Relaxed structures from a DFT study of these cases:
- Al vacancy in Ni5Al3 (Cmmm)
- Ni vacancy in Ni5Al3 (Cmmm)
- Al on Ni's site in Ni5Al3 (Cmmm)
- Ni on Al's site in Ni5Al3 (Cmmm)
- Al on Ni's site paired with interstitial Ni in Ni5Al3 (Cmmm)
- interstitial Al in Ni5Al3 (Cmmm)

They can include metastable forms and reference structures, such as a clean host or a free molecule. Learned potentials proposed many of the starting structures, and made any amorphous part.

A periodic cell (Al49Ni80), relaxed in r2SCAN:
129
Lattice="-6.5772 7.4016 -7.4559 -6.5772 -7.4016 7.4559 6.5772 7.4016 7.4559" pbc="T T T"
Al -6.593 5.771 -5.601
Al -6.599 3.733 -3.747
Ni -4.917 5.543 -3.749
Ni -6.578 7.388 -3.737
Al -3.316 7.387 -3.701
Ni -4.913 9.241 -3.744
Al -9.862 2.086 -1.874
Al -3.297 2.073 -1.874
Ni -8.047 3.709 -1.872
Ni -5.107 3.735 -1.877
Al -3.283 5.329 -1.87
Al -6.584 5.771 -1.875
Ni -1.805 7.389 -1.873
Al -3.277 9.449 -1.862
Ni -4.751 7.366 -1.85
Al -3.313 0.016 -0.002
Ni -0.005 0.009 -0.002
Al -10.074 0.149 -0.002
Al -6.162 0.123 -0.002
Ni -8.121 1.757 -0.002
Ni -1.653 1.852 -0.002
Ni -4.913 1.986 -0.002
Ni -9.82 3.682 -0.002
Al -6.607 3.721 -0.002
Ni -3.263 3.731 -0.002
Al -0.03 3.722 -0.002
Ni -1.637 5.538 -0.002
Ni -4.94 5.551 -0.002
Al -3.234 7.352 -0.002
Ni -0.03 7.365 -0.002
Ni -4.837 9.13 -0.002
Ni -1.637 9.249 -0.002
Ni -1.833 -0.003 1.847
Ni 1.491 3.712 1.831
Ni -4.751 7.366 1.845
Ni -1.489 11.117 1.838
Al -6.64 -1.729 1.882
Ni -11.364 0 1.901
Ni -4.765 0.005 1.921
Al -0.009 1.632 1.857
Al -9.862 2.086 1.869
Al -3.297 2.073 1.869
Ni -8.047 3.709 1.867
Ni -5.107 3.735 1.872
Ni -1.48 3.695 1.861
Al -3.283 5.329 1.865
Al -6.584 5.771 1.87
Al 0.005 5.759 1.859
Ni -1.805 7.389 1.868
Al -0.012 9.04 1.869
Al -3.277 9.449 1.857
Ni 1.449 11.12 1.891
Ni -8.396 0.126 2.017
Al -6.562 1.736 1.977
Ni -3.283 -3.688 3.73
Ni -8.222 -1.861 3.743
Ni -4.931 -1.84 3.734
Ni -1.656 -1.841 3.723
Ni -6.575 -0.001 3.739
Al -3.272 0.003 3.745
Ni -1.644 1.819 3.684
Al -6.599 3.733 3.742
Ni -3.286 3.699 3.735
Al 0.047 3.685 3.669
Ni -4.917 5.543 3.744
Ni -1.645 5.54 3.708
Ni 1.646 5.562 3.717
Ni -6.578 7.388 3.732
Al -3.316 7.387 3.696
Ni 0.002 7.4 3.712
Ni -4.913 9.241 3.739
Ni -1.663 9.281 3.672
Ni 1.656 9.261 3.7
Al -6.531 -3.717 3.782
Ni -8.241 1.88 3.779
Ni -4.921 1.86 3.751
Ni -1.424 3.547 5.431
Ni -1.819 7.528 5.434
Ni 1.518 3.683 5.518
Ni -4.787 7.402 5.55
Ni 1.812 7.407 5.53
Al 0.015 9.137 5.474
Ni -8.057 -3.706 5.59
Ni -5.086 -3.689 5.62
Al -3.28 -2.056 5.595
Al -6.572 -1.643 5.592
Ni -4.767 -0.009 5.596
Ni -1.812 0.013 5.597
Al -6.589 1.639 5.582
Al 0.037 1.592 5.559
Al -3.312 2.051 5.593
Ni -8.066 3.715 5.613
Ni -5.128 3.719 5.56
Al -3.216 5.349 5.645
Al 3.283 5.35 5.593
Al -0.063 5.673 5.569
Al -6.593 5.771 5.596
Ni 4.744 7.399 5.604
Ni -4.993 -5.477 7.453
Ni -4.915 -1.854 7.453
Ni -1.648 -1.835 7.454
Al -3.28 0.017 7.453
Ni -0.011 0.007 7.454
Ni -5.03 1.761 7.454
Ni -1.636 1.901 7.454
Al 0.299 3.503 7.454
Ni -3.605 3.589 7.454
Al -6.559 3.7 7.453
Ni 3.276 3.686 7.453
Ni -1.635 4.501 7.453
Ni 1.63 5.52 7.453
Ni -4.956 5.574 7.454
Ni 4.922 5.554 7.453
Ni -1.527 6.547 7.453
Al -3.28 -2.056 9.312
Ni -4.767 -0.009 9.311
Ni -1.813 0.013 9.31
Al 0.037 1.592 9.348
Al -3.312 2.051 9.314
Al -3.216 5.348 9.262
Al 3.283 5.35 9.314
Ni 1.519 3.683 9.389
Ni -1.425 3.547 9.475
Ni -3.283 -3.688 11.177
Ni -1.656 -1.841 11.184
Al -3.273 0.003 11.162
Ni -1.644 1.819 11.223
Ni -3.286 3.699 11.172
Al -0.009 1.632 13.05

A periodic cell (Al49Ni80), relaxed in r2SCAN:
129
Lattice="-6.5772 7.4016 -7.4559 -6.5772 -7.4016 7.4559 6.5772 7.4016 7.4559" pbc="T T T"
Al -6.589 5.775 -5.602
Ni -4.975 5.482 -3.741
Ni -6.557 7.402 -3.725
Al -3.695 7.402 -3.558
Al -9.858 2.081 -1.878
Al -3.307 2.063 -1.863
Ni -5.105 3.719 -1.888
Ni -8.045 3.759 -1.907
Al -6.6 5.763 -1.873
Ni -1.823 7.402 -1.938
Al -3.309 5.324 -1.837
Al -3.309 9.481 -1.837
Ni -4.862 7.402 -1.689
Ni -8.104 2.008 -0.142
Ni -1.653 1.833 0.008
Ni -4.971 1.913 -0.007
Ni -9.853 3.695 0.005
Ni -3.289 3.706 0.005
Al -0.012 3.708 0.015
Al -6.552 3.764 -0.007
Ni -1.639 5.55 -0.006
Ni -4.93 5.568 0.025
Al -3.237 7.402 0.001
Ni -4.93 9.236 0.025
Ni -1.639 9.254 -0.006
Ni -3.289 11.098 0.005
Al -0.012 11.096 0.015
Ni -8.28 0.001 0.844
Ni -11.351 0.001 1.849
Ni -4.801 0.001 1.877
Ni -1.83 0.001 1.855
Al -0.012 1.628 1.854
Al -9.774 1.982 1.856
Al -3.306 2.054 1.854
Ni -8.037 3.717 1.871
Ni -5.106 3.708 1.87
Ni -1.5 3.696 1.85
Ni 1.513 3.683 1.851
Al -3.289 5.343 1.859
Al -6.578 5.769 1.876
Al 0.002 5.756 1.855
Ni -4.748 7.402 1.87
Ni -1.801 7.402 1.858
Al 0.002 9.048 1.855
Al -3.289 9.461 1.859
Ni -1.5 11.108 1.85
Ni 1.513 11.122 1.851
Al -6.638 -1.672 1.951
Al -6.638 1.673 1.951
Ni -8.377 0 2.891
Ni -4.908 -1.878 3.74
Ni -1.654 -1.828 3.706
Al -3.31 0 3.73
Ni -1.654 1.829 3.706
Ni -4.908 1.879 3.74
Ni 1.603 1.921 3.715
Ni -3.284 3.701 3.72
Al -0.018 3.69 3.681
Ni -1.654 5.545 3.711
Ni 1.667 5.55 3.683
Ni -4.919 5.564 3.717
Al -3.231 7.402 3.736
Ni -0.007 7.402 3.71
Ni -4.919 9.24 3.717
Ni -1.654 9.259 3.711
Ni 1.667 9.255 3.683
Ni -3.284 11.104 3.72
Al -0.018 11.114 3.681
Al -6.55 3.743 3.752
Ni -8.18 -2.002 3.881
Ni -6.383 0.001 3.871
Ni -8.18 2.003 3.881
Ni -4.851 7.402 5.44
Ni -1.468 3.644 5.549
Al 0.027 5.658 5.456
Ni 1.819 7.402 5.515
Al 0.027 9.146 5.456
Ni -8.06 -3.747 5.631
Ni -5.091 -3.707 5.611
Al -3.288 -2.062 5.598
Al -6.541 -1.657 5.636
Ni -4.707 0.001 5.649
Ni -1.824 0.001 5.584
Al -0.023 1.639 5.583
Al -6.541 1.658 5.636
Al -3.287 2.063 5.598
Ni -8.06 3.748 5.63
Ni -5.091 3.708 5.611
Ni 1.472 3.683 5.567
Al -3.281 5.322 5.578
Al 3.27 5.339 5.593
Al -6.602 5.76 5.592
Ni 4.737 7.402 5.601
Ni -1.753 7.402 5.666
Ni -1.526 5.395 7.313
Al -3.624 7.402 7.286
Al 0.29 7.402 7.333
Al 0.025 3.638 7.449
Ni 1.607 5.489 7.448
Ni -6.566 7.402 7.439
Ni -4.971 -5.494 7.451
Ni -4.919 -1.855 7.474
Ni -1.649 -1.848 7.457
Ni -6.576 0.001 7.455
Al -3.263 0.001 7.475
Ni -0.04 0 7.485
Ni -1.649 1.849 7.457
Ni -4.919 1.856 7.474
Ni -3.275 3.708 7.461
Ni -4.971 5.495 7.451
Ni 4.924 5.57 7.464
Al 3.249 7.402 7.451
Al -3.272 -2.063 9.31
Ni -4.765 0.001 9.313
Ni -1.81 0.001 9.32
Al -0.001 1.633 9.332
Al -3.272 2.064 9.31
Ni -1.46 3.685 9.326
Ni 1.471 3.695 9.326
Al 3.271 5.348 9.311
Al -3.197 5.421 9.312
Ni -3.294 -3.698 11.174
Ni -1.66 -1.852 11.188
Al -3.262 0 11.158
Ni -0.039 0.001 11.167
Ni -1.66 1.853 11.188
Ni -3.294 3.699 11.174
Al 0.027 3.659 11.208
Al -0.025 1.643 13.047
